Relaxed surfaces of V2GeO4 (Fd-3m)

Miller indices refer to the conventional cell with roughly a = 8.4 Å. A slab's termination, or an adsorbate's site, needn't be the most stable one. Unless it was free, the lattice is the bulk crystal's, which may come from another functional.

A (111) slab (12 Ge, 48 O and 24 V atoms), relaxed in r2SCAN+U:
84
Lattice="5.9532 0 0 0 10.3361 0 0 0 29.1598" pbc="T T F"
V 5.924 5.216 7.472
Ge 2.927 3.366 7.634
Ge 0.028 8.764 7.727
O 1.466 4.345 8.481
O 4.438 4.349 8.517
O 0.026 6.909 8.515
O 2.953 1.85 8.734
O 4.562 9.524 8.727
O 5.931 1.808 8.831
O 3.042 6.965 8.845
O 1.481 9.54 8.765
V 4.487 0.892 9.636
V 2.997 8.643 9.633
V 1.519 0.911 9.652
V 5.921 3.556 9.731
V 4.519 6.014 9.707
V 1.507 6.05 9.774
O 3.019 0.034 10.948
O 0.013 0.053 10.967
O 1.48 2.632 10.959
O 4.418 2.61 10.973
O 3.011 5.142 10.982
O 5.937 5.208 11.027
O 1.457 7.831 10.976
O 4.485 7.792 10.953
Ge 2.959 3.459 11.529
Ge 5.942 8.674 11.5
V 5.924 1.766 12.174
V 2.938 6.919 12.169
Ge 2.987 0.037 12.736
Ge 5.946 5.215 12.803
O 1.548 0.891 13.328
O 2.952 3.489 13.311
O 2.987 8.705 13.337
O 5.93 8.674 13.291
O 4.416 0.886 13.357
O 0.004 3.535 13.36
O 1.445 6.042 13.385
O 4.501 6.062 13.372
V 1.484 7.82 14.545
V 0.031 0.056 14.561
V 1.481 2.612 14.61
V 4.458 2.655 14.551
V 3.008 5.212 14.6
V 4.46 7.784 14.616
O 2.981 1.733 15.801
O 5.929 1.779 15.849
O 1.44 4.382 15.804
O 4.524 4.377 15.833
O 0.01 6.899 15.824
O 1.525 9.542 15.788
O 4.422 9.561 15.776
O 2.953 6.929 15.87
Ge 2.97 0.052 16.358
Ge 0.011 5.231 16.425
V 2.948 3.502 16.987
V 5.914 8.685 16.992
Ge 5.936 1.809 17.632
Ge 2.966 6.93 17.661
O 2.961 0.059 18.134
O 0.034 0.126 18.178
O 4.457 2.636 18.202
O 1.441 2.658 18.188
O 0.042 5.234 18.213
O 2.989 5.215 18.194
O 1.508 7.812 18.207
O 4.433 7.774 18.185
V 2.944 1.711 19.43
V 4.484 9.554 19.386
V 1.511 4.376 19.525
V 4.496 4.357 19.508
V 0.02 6.961 19.528
V 1.543 9.59 19.453
O 2.954 3.46 20.329
O 0.065 8.639 20.315
O 5.93 3.418 20.426
O 1.586 6.08 20.433
O 4.458 6.064 20.396
O 1.461 0.919 20.643
O 3.003 8.695 20.645
O 4.443 0.922 20.679
Ge 3.005 6.84 21.433
Ge 5.903 1.902 21.526
V 2.947 0.052 21.689

A (111) slab (12 Ge, 48 O and 24 V atoms), relaxed in r2SCAN+U with the first 32 atoms held:
84
Lattice="5.9532 0 0 0 10.3361 0 0 0 28.5514" pbc="T T F"
Ge 0 1.746 11.538
Ge 2.977 6.914 11.538
V 2.943 0.025 12.147
V 5.92 5.193 12.147
Ge 2.977 3.472 12.755
Ge 0 8.64 12.755
O 2.986 1.796 13.34
O 5.944 1.759 13.314
O 1.532 4.323 13.343
O 2.967 6.927 13.314
O 0.009 6.964 13.34
O 4.509 9.491 13.343
O 4.421 4.312 13.358
O 1.444 9.48 13.358
V 1.488 0.914 14.552
V 4.465 0.875 14.607
V 0.034 3.479 14.58
V 1.488 6.043 14.607
V 4.465 6.082 14.552
V 3.01 8.647 14.58
O 2.967 0.031 15.845
O 1.532 2.635 15.817
O 4.421 2.645 15.802
O 2.986 5.162 15.819
O 5.944 5.199 15.845
O 1.444 7.813 15.802
O 4.509 7.803 15.817
O 0.009 10.33 15.819
Ge 2.977 3.485 16.405
Ge 0 8.653 16.405
V 5.92 1.764 17.013
V 2.943 6.932 17.013
Ge 5.95 1.723 7.528
V 2.952 3.454 7.47
Ge 2.973 6.891 7.528
V 5.928 8.621 7.47
O 0.034 0.03 8.426
O 4.485 2.6 8.434
O 3.011 5.198 8.426
O 1.509 7.768 8.434
O 1.477 2.562 8.483
O 4.454 7.73 8.483
O 3.022 0.097 8.814
O 0.046 5.265 8.814
V 2.981 1.768 9.672
V 1.556 4.301 9.69
V 4.503 4.321 9.736
V 0.004 6.936 9.672
V 1.526 9.489 9.736
V 4.532 9.469 9.69
O 1.454 0.922 10.95
O 4.499 0.905 10.933
O 1.523 6.073 10.933
O 4.431 6.09 10.95
O 0.039 3.424 10.966
O 2.997 3.431 10.983
O 0.021 8.6 10.983
O 3.015 8.593 10.967
Ge 2.955 0.037 17.647
Ge 5.932 5.205 17.647
O 1.477 0.895 18.191
O 4.417 0.916 18.183
O 2.976 3.518 18.188
O 5.939 3.492 18.187
O 1.44 6.084 18.183
O 4.454 6.063 18.191
O 2.962 8.66 18.187
O 5.952 8.686 18.188
V 5.931 0.044 19.51
V 1.519 2.627 19.501
V 4.432 2.657 19.514
V 2.955 5.212 19.51
V 1.456 7.825 19.514
V 4.496 7.795 19.501
O 5.93 1.734 20.331
O 2.953 6.902 20.331
O 2.964 1.705 20.381
O 1.462 4.332 20.369
O 4.507 4.348 20.396
O 5.94 6.874 20.38
O 1.531 9.516 20.396
O 4.438 9.5 20.369
Ge 2.97 0.02 21.382
Ge 5.946 5.189 21.382

A (100) slab (8 Ge, 32 O and 16 V atoms), relaxed in r2SCAN+U with the first 28 atoms held:
56
Lattice="5.9532 0 0 0 5.9532 0 0 0 30.4256" pbc="T T F"
Ge 1.488 2.977 11.505
O 0.044 2.986 12.538
O 2.933 2.967 12.538
O 2.933 0.009 12.584
V 4.498 1.488 12.561
V 4.431 4.465 12.561
O 0.044 5.944 12.584
Ge 1.488 0 13.617
O 1.497 1.444 14.651
O 4.456 1.444 14.696
V 0 2.943 14.673
V 2.977 3.01 14.673
O 1.479 4.509 14.651
O 4.474 4.509 14.696
Ge 4.465 0 15.73
O 3.02 0.009 16.763
V 1.455 1.488 16.786
O 3.02 2.967 16.808
O 5.909 2.986 16.808
V 1.522 4.465 16.786
O 5.909 5.944 16.763
Ge 4.465 2.977 17.842
V 0 0.034 18.898
O 1.497 1.532 18.921
O 4.456 1.532 18.876
O 1.479 4.421 18.921
O 4.474 4.421 18.876
V 2.977 5.92 18.898
Ge 4.465 0 7.244
O 3.006 0.016 8.343
O 5.923 5.937 8.343
V 1.469 1.554 8.397
O 3.013 2.97 8.368
O 5.917 2.983 8.369
V 1.507 4.399 8.397
Ge 4.465 2.977 9.367
V 5.944 0.033 10.447
O 4.456 1.531 10.43
O 4.473 4.422 10.43
V 2.986 5.92 10.447
O 1.496 1.524 10.476
O 1.48 4.429 10.476
Ge 1.488 2.977 19.943
O 2.924 0.015 21.047
V 4.503 1.462 21.011
O 0.03 2.982 20.961
O 2.947 2.971 20.962
V 4.428 4.491 21.011
O 0.053 5.938 21.047
Ge 1.488 0.001 22.125
O 1.479 1.54 23.031
O 4.433 1.722 23.039
V 3.026 2.992 22.998
V 5.905 2.963 22.997
O 4.497 4.232 23.041
O 1.497 4.414 23.031

A (110) slab (8 Ge, 32 O and 16 V atoms, net moment 4 μB), relaxed in r2SCAN+U:
56
Lattice="5.9532 0 0 0 8.4496 0 0 0 26.5541" pbc="T T F"
V 2.926 3.934 7.683
O 2.957 5.961 7.658
O 5.918 6.291 7.718
Ge 5.924 3.077 8.629
Ge 2.911 1.149 8.679
V 1.436 6.333 8.739
V 4.429 6.35 8.786
O 1.435 4.242 9.03
O 4.422 4.221 9.047
O 1.502 8.392 9.03
O 4.322 8.435 9.033
V 5.9 0.094 10.151
O 0.027 2.123 10.305
O 2.953 2.133 10.377
V 2.953 4.17 10.428
O 2.953 6.299 10.383
O 5.927 6.403 10.35
Ge 2.971 7.458 11.746
O 4.47 0.004 11.779
O 1.506 0.057 11.768
V 1.496 2.199 11.797
V 4.49 2.153 11.77
O 1.412 4.305 11.83
Ge 5.919 5.35 11.779
O 4.502 4.287 11.853
O 2.942 6.423 13.217
O 5.942 6.376 13.23
V 0.038 0.05 13.274
O 0.034 2.198 13.338
O 2.988 2.151 13.325
V 2.938 4.275 13.28
O 1.564 0.08 14.724
O 4.427 0.062 14.701
Ge 3.011 1.125 14.775
Ge 0.006 3.233 14.808
O 4.46 4.228 14.775
O 1.471 4.282 14.786
V 1.481 6.424 14.757
V 4.439 6.378 14.784
V 0.023 8.395 16.126
O 0.024 2.074 16.171
O 3.003 2.178 16.204
O 2.95 6.348 16.249
O 0.024 6.358 16.177
V 3.03 4.319 16.403
O 1.542 0.018 17.524
O 1.475 4.167 17.524
O 4.608 4.21 17.521
O 4.508 8.445 17.507
V 1.541 2.108 17.816
V 4.501 2.126 17.768
Ge 0.066 5.374 17.875
Ge 3.005 7.301 17.925
O 3.011 2.066 18.836
O 0.02 1.737 18.896
V 0.051 8.159 18.871

A (211) slab (12 Ge, 48 O and 24 V atoms), relaxed in r2SCAN+U with the first 36 atoms held:
84
Lattice="5.9532 0 0 0 14.5999 0 0 0 24.9838" pbc="T T F"
O 2.967 13.418 10.725
Ge 0 0.62 10.769
V 2.943 2.445 10.769
Ge 0 4.27 10.769
O 0.009 6.046 10.776
O 2.967 6.072 10.813
V 0.034 9.745 10.769
O 0.009 13.444 10.762
O 1.444 1.211 11.617
O 4.509 1.226 11.607
O 4.421 8.552 11.644
V 1.488 12.154 11.65
V 4.465 12.209 11.611
O 1.532 8.537 11.654
O 5.944 3.69 12.448
V 3.01 0.018 12.492
O 2.986 3.717 12.485
Ge 2.977 5.493 12.492
V 5.92 7.318 12.492
Ge 2.977 9.143 12.492
O 2.986 10.919 12.499
O 5.944 10.945 12.536
V 1.488 2.481 13.334
O 1.532 6.098 13.329
O 4.421 6.083 13.34
V 4.465 2.427 13.373
O 1.444 13.424 13.366
O 4.509 13.409 13.377
O 0.009 1.191 14.222
V 0.034 4.89 14.215
O 0.009 8.589 14.208
O 2.967 8.563 14.171
Ge 0 10.365 14.215
V 2.943 12.19 14.215
Ge 0 14.015 14.215
O 2.967 1.217 14.258
Ge 0.016 5.628 7.187
O 0.01 3.78 7.485
O 2.983 3.635 7.601
V 0.055 14.595 7.61
V 4.56 2.578 8.144
V 1.454 2.559 8.171
O 1.544 13.445 8.204
O 4.464 13.486 8.245
O 4.515 6.054 8.434
O 1.5 6.05 8.453
Ge 2.993 10.329 8.83
O 2.995 1.225 9.003
V 2.986 4.921 8.974
Ge 2.991 14.03 9.032
O 0.016 1.292 9.13
V 0.001 12.201 9.057
O 2.983 8.503 9.313
O 0.004 8.448 9.407
V 1.537 7.314 9.849
V 4.448 7.305 9.841
O 1.465 10.926 9.939
O 1.457 3.657 9.962
O 4.472 3.664 9.968
O 4.546 10.896 9.97
O 1.466 10.928 15.022
O 4.466 10.927 15.025
O 1.42 3.631 15.106
O 4.612 3.666 15.078
V 4.477 7.347 15.062
V 1.546 7.367 15.122
O 0.063 6.178 15.568
O 5.889 13.328 15.824
V 2.965 9.686 15.937
Ge 2.991 0.684 15.968
V 0.011 2.192 15.987
O 2.992 6.105 15.954
O 3.041 13.473 15.998
Ge 2.989 4.158 16.208
O 1.509 1.26 16.693
O 4.444 1.33 16.694
V 4.57 12.066 16.712
V 1.473 12.213 16.679
O 1.478 8.549 16.82
O 4.451 8.514 16.859
O 3.057 11.116 17.3
V 2.947 7.367 17.507
O 5.929 10.965 17.457
Ge 5.921 9.172 17.972
